Relaxed structures from a DFT study of TaF5 adsorbed on Ru(0001), with a quarter layer of O in hcp hollows (2×2)

They can include metastable forms and reference structures, such as a clean host or a free molecule. Learned potentials proposed many of the starting structures, and made any amorphous part.

A slab (F5O4Ru64Ta), relaxed in r2SCAN+rVV10 with the first 32 atoms held:
74
Lattice="10.788 0 0 -5.394 9.3427 0 0 0 28" pbc="T T F"
Ru 0 1.557 5
Ru 2.697 1.557 5
Ru 5.394 1.557 5
Ru 8.091 1.557 5
Ru -1.349 3.893 5
Ru 1.349 3.893 5
Ru 4.045 3.893 5
Ru 6.743 3.893 5
Ru -2.697 6.229 5
Ru 0 6.229 5
Ru 2.697 6.229 5
Ru 5.394 6.229 5
Ru -4.045 8.564 5
Ru -1.349 8.564 5
Ru 1.349 8.564 5
Ru 4.045 8.564 5
Ru 1.349 0.779 7.126
Ru 4.045 0.779 7.126
Ru 6.743 0.779 7.126
Ru 9.44 0.779 7.126
Ru 0 3.114 7.126
Ru 2.697 3.114 7.126
Ru 5.394 3.114 7.126
Ru 8.091 3.114 7.126
Ru -1.349 5.45 7.126
Ru 1.349 5.45 7.126
Ru 4.045 5.45 7.126
Ru 6.743 5.45 7.126
Ru -2.697 7.786 7.126
Ru 0 7.786 7.126
Ru 2.697 7.786 7.126
Ru 5.394 7.786 7.126
Ru 0.007 1.553 9.213
Ru 5.401 1.556 9.217
Ru -2.692 6.224 9.217
Ru 2.703 6.225 9.229
Ru 2.703 1.528 9.277
Ru 8.096 1.53 9.273
Ru -1.322 3.902 9.273
Ru 1.325 3.897 9.255
Ru 4.072 3.906 9.268
Ru 6.715 3.909 9.274
Ru -0.003 6.203 9.262
Ru 5.396 6.199 9.268
Ru -4.017 8.574 9.277
Ru -1.364 8.573 9.281
Ru 1.37 8.58 9.261
Ru 4.03 8.583 9.255
Ru 2.699 3.124 11.266
Ru 8.087 3.117 11.271
Ru 1.274 5.387 11.323
Ru 0.027 7.771 11.296
Ru 5.387 7.78 11.266
Ru 2.715 7.882 11.323
Ru 1.435 0.729 11.364
Ru 3.968 0.739 11.361
Ru 6.834 0.741 11.354
Ru 9.363 0.733 11.355
Ru 0.001 3.203 11.355
Ru 5.386 3.212 11.367
Ru -1.27 5.389 11.354
Ru 4.113 5.411 11.378
Ru 6.654 5.408 11.367
Ru -2.702 7.873 11.361
O -0.003 1.559 12.474
O 5.411 1.558 12.472
O -2.689 6.214 12.472
O 2.63 6.268 12.648
F 0.351 7.589 13.477
F 0.874 5.116 14.301
F 2.761 8.361 14.303
Ta 1.835 6.729 14.531
F 3.289 5.881 15.308
F 1 7.215 16.107

A slab (F5O4Ru64Ta), relaxed in r2SCAN+rVV10 with the first 32 atoms held:
74
Lattice="10.788 0 0 -5.394 9.3427 0 0 0 28" pbc="T T F"
Ru 0 1.557 5
Ru 2.697 1.557 5
Ru 5.394 1.557 5
Ru 8.091 1.557 5
Ru -1.349 3.893 5
Ru 1.349 3.893 5
Ru 4.045 3.893 5
Ru 6.743 3.893 5
Ru -2.697 6.229 5
Ru 0 6.229 5
Ru 2.697 6.229 5
Ru 5.394 6.229 5
Ru -4.045 8.564 5
Ru -1.349 8.564 5
Ru 1.349 8.564 5
Ru 4.045 8.564 5
Ru 1.349 0.779 7.126
Ru 4.045 0.779 7.126
Ru 6.743 0.779 7.126
Ru 9.44 0.779 7.126
Ru 0 3.114 7.126
Ru 2.697 3.114 7.126
Ru 5.394 3.114 7.126
Ru 8.091 3.114 7.126
Ru -1.349 5.45 7.126
Ru 1.349 5.45 7.126
Ru 4.045 5.45 7.126
Ru 6.743 5.45 7.126
Ru -2.697 7.786 7.126
Ru 0 7.786 7.126
Ru 2.697 7.786 7.126
Ru 5.394 7.786 7.126
Ru 0.003 1.55 9.215
Ru 2.684 1.535 9.236
Ru 5.406 1.555 9.227
Ru -2.7 6.227 9.218
Ru 2.706 6.229 9.219
Ru -1.37 8.553 9.244
Ru 8.108 1.546 9.253
Ru -1.329 3.903 9.288
Ru 1.33 3.907 9.296
Ru 4.069 3.906 9.254
Ru 6.727 3.909 9.259
Ru 0.007 6.22 9.296
Ru 5.403 6.192 9.283
Ru -4.019 8.569 9.274
Ru 1.367 8.559 9.264
Ru 4.019 8.576 9.264
Ru 1.405 0.728 11.35
Ru 9.381 0.737 11.34
Ru 3.996 0.807 11.265
Ru 6.813 0.775 11.291
Ru 2.721 3.094 11.266
Ru 5.357 3.11 11.345
Ru 8.068 3.104 11.272
Ru -0.015 7.846 11.307
Ru 5.389 7.781 11.273
Ru -2.719 7.881 11.348
Ru 2.713 7.867 11.345
Ru -0.012 3.207 11.374
Ru -1.269 5.403 11.371
Ru 1.268 5.413 11.378
Ru 4.123 5.416 11.366
Ru 6.652 5.395 11.364
O -0.003 1.548 12.486
O -2.702 6.232 12.467
O 2.703 6.239 12.485
O 4.428 1.964 12.918
F -0.229 8.277 13.424
F 6.753 0.952 13.463
Ta 4.99 0.746 14.389
F 3.246 0.202 14.728
F 5.043 2.257 15.463
F 0.521 9.204 15.746

A slab (F5O4Ru64Ta), relaxed in rev-vdW-DF2 with the first 32 atoms held:
74
Lattice="10.8452 0 0 -5.4226 9.3922 0 0 0 28.1484" pbc="T T F"
Ru 0 1.565 5.027
Ru 2.711 1.565 5.027
Ru 5.423 1.565 5.027
Ru 8.134 1.565 5.027
Ru -1.356 3.914 5.027
Ru 1.356 3.914 5.027
Ru 4.066 3.914 5.027
Ru 6.779 3.914 5.027
Ru -2.711 6.262 5.027
Ru 0 6.262 5.027
Ru 2.711 6.262 5.027
Ru 5.423 6.262 5.027
Ru -4.066 8.609 5.027
Ru -1.356 8.609 5.027
Ru 1.356 8.609 5.027
Ru 4.066 8.609 5.027
Ru 1.356 0.783 7.164
Ru 4.066 0.783 7.164
Ru 6.779 0.783 7.164
Ru 9.49 0.783 7.164
Ru 0 3.131 7.164
Ru 2.711 3.131 7.164
Ru 5.423 3.131 7.164
Ru 8.134 3.131 7.164
Ru -1.356 5.479 7.164
Ru 1.356 5.479 7.164
Ru 4.066 5.479 7.164
Ru 6.779 5.479 7.164
Ru -2.711 7.827 7.164
Ru 0 7.827 7.164
Ru 2.711 7.827 7.164
Ru 5.423 7.827 7.164
Ru 2.714 1.549 9.333
Ru 8.138 1.534 9.324
Ru 0.005 1.561 9.267
Ru 5.431 1.561 9.267
Ru -1.332 3.923 9.319
Ru 1.333 3.919 9.308
Ru 4.092 3.916 9.309
Ru 6.756 3.926 9.314
Ru -0.004 6.24 9.305
Ru 5.434 6.24 9.304
Ru -2.705 6.258 9.264
Ru 2.717 6.259 9.277
Ru -4.043 8.623 9.323
Ru -1.377 8.626 9.32
Ru 1.383 8.616 9.316
Ru 4.043 8.62 9.313
Ru 8.132 3.127 11.332
Ru 0.008 7.824 11.327
Ru 5.414 7.823 11.327
Ru 1.436 0.729 11.424
Ru 3.996 0.734 11.421
Ru 6.867 0.724 11.427
Ru 9.41 0.73 11.426
Ru -0.015 3.216 11.412
Ru 2.711 3.162 11.361
Ru 5.436 3.219 11.41
Ru -1.271 5.431 11.415
Ru 1.271 5.448 11.382
Ru 4.163 5.442 11.386
Ru 6.702 5.438 11.413
Ru -2.712 7.914 11.421
Ru 2.711 7.886 11.435
O -0.001 1.568 12.54
O 5.437 1.57 12.539
O -2.705 6.247 12.541
O 2.718 6.168 12.716
F 2.71 3.551 13.569
F 0.828 5.262 14.427
F 4.606 5.25 14.419
Ta 2.717 5.268 14.638
F 2.724 6.979 15.385
F 2.718 4.306 16.231

A slab (F5O4Ru64Ta), relaxed in vdW-DF2 with the first 32 atoms held:
74
Lattice="11.1785 0 0 -5.5893 9.6809 0 0 0 29.0136" pbc="T T F"
Ru 0 1.613 5.181
Ru 2.795 1.613 5.181
Ru 5.589 1.613 5.181
Ru 8.384 1.613 5.181
Ru -1.398 4.034 5.181
Ru 1.398 4.034 5.181
Ru 4.191 4.034 5.181
Ru 6.987 4.034 5.181
Ru -2.795 6.455 5.181
Ru 0 6.455 5.181
Ru 2.795 6.455 5.181
Ru 5.589 6.455 5.181
Ru -4.191 8.874 5.181
Ru -1.398 8.874 5.181
Ru 1.398 8.874 5.181
Ru 4.191 8.874 5.181
Ru 1.398 0.807 7.384
Ru 4.191 0.807 7.384
Ru 6.987 0.807 7.384
Ru 9.782 0.807 7.384
Ru 0 3.227 7.384
Ru 2.795 3.227 7.384
Ru 5.589 3.227 7.384
Ru 8.384 3.227 7.384
Ru -1.398 5.647 7.384
Ru 1.398 5.647 7.384
Ru 4.191 5.647 7.384
Ru 6.987 5.647 7.384
Ru -2.795 8.068 7.384
Ru 0 8.068 7.384
Ru 2.795 8.068 7.384
Ru 5.589 8.068 7.384
Ru 0.004 1.609 9.544
Ru 5.596 1.609 9.544
Ru -2.789 6.453 9.54
Ru 2.797 1.595 9.628
Ru 8.388 1.576 9.614
Ru -1.37 4.045 9.608
Ru 1.37 4.04 9.595
Ru 4.221 4.037 9.599
Ru 6.96 4.048 9.602
Ru -0.006 6.428 9.592
Ru 5.601 6.429 9.592
Ru 2.8 6.453 9.559
Ru -4.163 8.892 9.615
Ru -1.425 8.895 9.61
Ru 1.43 8.883 9.606
Ru 4.162 8.887 9.601
Ru 8.382 3.223 11.672
Ru 2.793 3.264 11.706
Ru 1.29 5.608 11.729
Ru 4.31 5.602 11.734
Ru 0.009 8.064 11.667
Ru 5.578 8.064 11.667
Ru 1.492 0.747 11.78
Ru 7.09 0.737 11.784
Ru 9.687 0.743 11.782
Ru 4.107 0.752 11.777
Ru -0.015 3.331 11.766
Ru 5.603 3.332 11.765
Ru -1.299 5.593 11.77
Ru 6.898 5.601 11.767
Ru 2.794 8.149 11.796
Ru -2.795 8.172 11.776
O -0.006 1.618 12.877
O 5.608 1.619 12.876
O -2.788 6.439 12.88
O 2.801 6.348 13.075
F 2.792 3.75 14.016
F 0.874 5.507 14.86
F 4.72 5.493 14.86
Ta 2.797 5.514 15.05
F 2.803 7.279 15.751
F 2.794 4.595 16.703
